Relaxed structures: Sm on GaSb(110)

The contact is strained to fit the semiconductor's face, in one or more orientations, and the learned potential PET-MAD chose the terminations. DFT then relaxed each cell, with the semiconductor's middle held.

A periodic cell with two interfaces (Ga56Sb57Sm52), relaxed in r2SCAN:
165
Lattice="0 6.1322 0 -17.3443 0 0 -7.1284 -2.3206 44.9373" pbc="T T T"
Ga -17.344 0 1.084
Ga -13.008 0 1.084
Ga -8.672 0 1.084
Ga -4.336 0 1.084
Sb -15.176 1.533 1.084
Sb -10.84 1.533 1.084
Sb -6.504 1.533 1.084
Sb -2.168 1.533 1.084
Ga -15.176 3.066 3.252
Ga -10.84 3.066 3.252
Ga -6.504 3.066 3.252
Ga -2.168 3.066 3.252
Sb -17.344 4.599 3.252
Sb -13.008 4.599 3.252
Sb -8.672 4.599 3.252
Sb -4.336 4.599 3.252
Ga -17.344 0 5.42
Ga -13.008 0 5.42
Ga -8.672 0 5.42
Ga -4.336 0 5.42
Sb -15.176 1.533 5.42
Sb -10.84 1.533 5.42
Sb -6.504 1.533 5.42
Sb -2.168 1.533 5.42
Ga -2.116 3.205 7.435
Sb -13.025 4.54 7.526
Sb -17.27 4.628 7.54
Ga -15.204 2.937 7.605
Ga -10.792 3.07 7.6
Sb -4.378 4.632 7.65
Ga -6.58 2.973 7.724
Sb -8.678 4.672 7.756
Ga -12.788 -0.02 9.616
Sb -1.89 1.731 9.581
Ga -4.197 0.288 9.655
Sb -15.344 1.473 9.849
Ga -17.639 -0.313 9.924
Sb -10.978 1.894 10.032
Sb -6.493 1.705 10.117
Ga -9.81 5.572 10.14
Sm -15.14 4.486 10.71
Ga -12.071 4.397 11.321
Sm -6.833 4.713 11.265
Ga -18.043 3.548 11.453
Sm -3.726 2.356 12.058
Sb -3.808 5.396 12.123
Sm -13.327 1.454 12.311
Ga -9.654 4.343 12.365
Sm -8.842 1.411 12.647
Sb -15.828 0.02 13.431
Ga -15.932 3.128 13.392
Ga -13.441 4.155 13.425
Ga -11.34 -0.364 13.741
Sb -6.21 2.978 13.819
Sm -18.61 4.758 14.087
Sm -5.29 0.043 14.817
Sb -2.449 1.684 14.787
Sm -8.576 4.649 15.043
Sm -11.426 1.913 15.713
Sm -16.949 1.721 15.911
Sb -8.358 1.469 16.066
Sm -14.403 4.853 16.09
Ga -6.079 3.3 16.571
Ga -3.11 3.64 16.569
Sb -11.248 4.916 16.758
Sb -14.178 1.831 17.145
Sb -17.443 4.683 17.104
Sm -20.112 0.339 17.649
Sm -6.468 0.229 18.291
Sm -8.585 3.42 18.565
Sm -9.799 0.406 18.996
Sm -4.654 3.41 19.085
Sm -11.976 3.183 19.29
Sm -13.263 0.104 19.489
Sm -16.767 0.405 19.542
Sm -15.465 3.461 19.525
Sm -18.908 3.233 19.687
Sm -3.972 0.193 21.012
Sm -6.493 2.395 21.471
Sm -7.787 -0.743 21.752
Sm -9.763 2.322 21.987
Sm -11.399 -0.672 22.236
Sm -13.401 2.322 22.37
Sm -14.971 -0.605 22.55
Sm -18.427 -0.537 22.507
Sm -17.079 2.434 22.578
Sm -20.913 3.25 22.932
Sm -5.702 0.097 24.472
Sm -7.748 3.204 24.623
Sm -11.206 3.298 24.989
Sm -9.181 0.141 25.074
Sm -19.869 0.539 25.203
Sm -15.01 3.436 25.308
Sm -18.649 3.614 25.629
Sm -16.551 0.282 25.706
Sm -12.835 0.215 25.895
Sm -4.71 3.151 26.236
Sb -7.059 -1.253 27.223
Ga -12.885 3.813 27.521
Sb -10.508 1.556 27.626
Sb -14.755 1.716 27.881
Ga -18.3 -0.681 28.083
Sm -21.227 0.737 28.322
Sm -7.461 1.576 28.377
Ga -20.333 3.994 28.483
Sm -17.764 2.23 28.636
Sm -9.959 4.643 28.594
Sm -15.455 -1.151 29.217
Sm -12.546 1.435 30.145
Sm -5.6 4.264 30.092
Sb -12.638 4.49 30.353
Sb -20.064 2.533 30.826
Sb -8.436 0.034 31.029
Sb -8.454 3.057 31.033
Sm -19.056 -0.458 31.089
Ga -5.3 1.145 31.075
Sb -15.902 1.421 31.137
Sm -10.574 -1.62 32.742
Ga -16.228 -0.782 32.663
Ga -11.144 1.354 32.766
Ga -6.103 2.971 32.794
Sb -21.793 -0.781 32.916
Ga -13.413 -0.178 32.968
Sm -17.874 2.882 33.077
Sm -13.969 3.053 33.137
Ga -17.929 0.323 34.875
Ga -9.566 0.645 34.851
Sb -20.159 2.195 35.036
Sb -7.186 2.112 35.073
Ga -22.308 0.599 35.171
Ga -13.545 0.827 35.267
Sb -11.493 2.66 35.288
Sb -15.889 2.181 35.394
Sb -18.027 -0.8 37.305
Sb -9.244 -0.67 37.265
Ga -20.106 3.661 37.263
Ga -7.139 3.758 37.253
Sb -22.271 -0.892 37.351
Sb -13.646 -0.761 37.373
Ga -15.853 3.858 37.415
Ga -11.402 4.003 37.535
Ga -22.305 0.745 39.517
Ga -17.969 0.745 39.517
Ga -13.632 0.745 39.517
Ga -9.296 0.745 39.517
Sb -20.137 2.278 39.517
Sb -15.801 2.278 39.517
Sb -11.464 2.278 39.517
Sb -7.128 2.278 39.517
Sb -22.305 -0.788 41.685
Sb -17.969 -0.788 41.685
Sb -13.632 -0.788 41.685
Sb -9.296 -0.788 41.685
Ga -20.137 3.812 41.685
Ga -15.801 3.812 41.685
Ga -11.464 3.812 41.685
Ga -7.128 3.812 41.685
Ga -22.305 0.745 43.853
Ga -17.969 0.745 43.853
Ga -13.632 0.745 43.853
Ga -9.296 0.745 43.853
Sb -20.137 2.278 43.853
Sb -15.801 2.278 43.853
Sb -11.464 2.278 43.853
Sb -7.128 2.278 43.853
